Relaxed structures: CuAl with Ga on 2 of 10 Al sites

The cell and atoms relaxed within their starting symmetry. The learned potential PET-MAD chose the sites of any additives.

The crystal (Al4Cu5Ga), relaxed in r2SCAN:
{"group": "Cm", "cell": {"a": 11.92, "b": 4.071, "c": 6.868, "beta": 124.63}, "sites": [["Al", "2a", 0.1229, 0.5, 0.0036], ["Al", "2a", 0.1566, 0, 0.461], ["Al", "2a", 0.3784, 0, 0.0013], ["Al", "2a", 0.4992, 0, 0.5012], ["Cu", "2a", 0.0005, 0, 0.0007], ["Cu", "2a", 0.1091, 0, 0.7702], ["Cu", "2a", 0.2425, 0.5, 0.7616], ["Cu", "2a", 0.2566, 0, 0.2349], ["Cu", "2a", 0.3925, 0.5, 0.2298], ["Ga", "2a", 0.3417, 0.5, 0.5356]]}
